Relaxed structures: In0.9375Ga0.0625As/AlAs on In0.49Ga0.51As(001)

Each layer is strained to the substrate's lattice, and an alloy is one quasirandom cell.

Bulk In0.9375Ga0.0625As, strained in its (001) plane (In0.9375Ga0.0625As), relaxed in r2SCAN+rVV10:
{"group": "P-4m2", "cell": {"a": 8.293, "c": 12.544}, "sites": [["As", "4j", 0, 0.2498, 0.3749], ["As", "4j", 0, 0.2513, 0.8728], ["As", "4k", 0.2501, 0.5, 0.1252], ["As", "4k", 0.2616, 0.5, 0.6175], ["Ga", "1c", 0.5, 0.5, 0.5], ["In", "1a", 0, 0, 0], ["In", "1b", 0.5, 0.5, 0], ["In", "1d", 0, 0, 0.5], ["In", "2g", 0, 0.5, 0.4999], ["In", "2g", 0, 0.5, 0.9996], ["In", "8l", 0.252, 0.2529, 0.7476]]}

A superlattice of the two layers (24 Al, 48 As, 1 Ga and 23 In atoms), relaxed in r2SCAN:
96
Lattice="8.2929 0 0 0 8.2929 0 0 0 35.2009" pbc="T T T"
In 0.003 0.003 0.82
In 4.143 0.004 0.82
In 0.003 4.143 0.82
In 4.143 4.143 0.82
As 2.073 0.013 2.408
As 6.22 0.005 2.391
As 2.073 4.134 2.408
As 6.22 4.141 2.391
In 2.073 2.073 4.014
In 6.22 2.073 3.978
In 2.073 6.22 3.968
In 6.22 6.22 3.959
As 4.151 6.22 5.538
As 8.288 6.22 5.538
As 4.168 2.073 5.583
As 8.272 2.073 5.583
In 4.174 4.168 7.141
In 8.266 4.168 7.141
In 4.174 8.272 7.141
In 8.266 8.272 7.141
As 2.073 0 8.675
As 2.073 4.146 8.675
As 6.22 4.245 8.775
As 6.22 8.194 8.775
In 2.073 2.073 10.246
In 6.22 2.073 10.246
In 2.073 6.22 10.244
Ga 6.22 6.22 10.247
As 4.244 6.22 11.718
As 8.195 6.22 11.718
As 0 2.073 11.817
As 4.146 2.073 11.817
In 4.167 4.173 13.352
In 8.273 4.173 13.352
In 4.167 8.266 13.352
In 8.273 8.266 13.352
As 2.073 4.169 14.912
As 2.073 8.27 14.912
As 6.22 4.152 14.955
As 6.22 8.288 14.955
In 2.073 2.073 16.48
In 6.22 2.073 16.523
In 2.073 6.22 16.52
In 6.22 6.22 16.535
As 0.012 2.073 18.104
As 4.135 2.073 18.104
As 0.005 6.22 18.122
As 4.142 6.22 18.122
Al 0.004 0.004 19.453
Al 4.142 0.004 19.453
Al 0.004 4.143 19.453
Al 4.142 4.143 19.453
As 2.073 0.002 20.823
As 6.22 0.003 20.815
As 2.073 4.145 20.823
As 6.22 4.144 20.815
Al 2.073 2.073 22.188
Al 6.22 2.073 22.184
Al 2.073 6.22 22.185
Al 6.22 6.22 22.179
As 4.147 2.073 23.55
As 8.292 2.073 23.55
As 4.148 6.22 23.547
As 8.291 6.22 23.547
Al -0.001 -0.001 24.911
Al 4.147 -0.001 24.911
Al -0.001 4.147 24.911
Al 4.147 4.147 24.911
As 2.073 0 26.274
As 6.22 0 26.275
As 2.073 4.147 26.274
As 6.22 4.147 26.275
Al 2.073 2.073 27.637
Al 6.22 2.073 27.637
Al 2.073 6.22 27.637
Al 6.22 6.22 27.637
As 0 2.073 28.999
As 4.146 2.073 28.999
As 0 6.22 28.999
As 4.146 6.22 28.999
Al 0 0 30.361
Al 4.147 0 30.361
Al 0 4.147 30.361
Al 4.147 4.147 30.361
As 2.073 -0.001 31.722
As 2.073 4.147 31.722
As 6.22 4.147 31.724
As 6.22 8.292 31.724
Al 2.073 2.073 33.083
Al 6.22 2.073 33.086
Al 2.073 6.22 33.085
Al 6.22 6.22 33.089
As 0.002 2.073 34.42
As 4.145 2.073 34.42
As 0.003 6.22 34.426
As 4.144 6.22 34.426
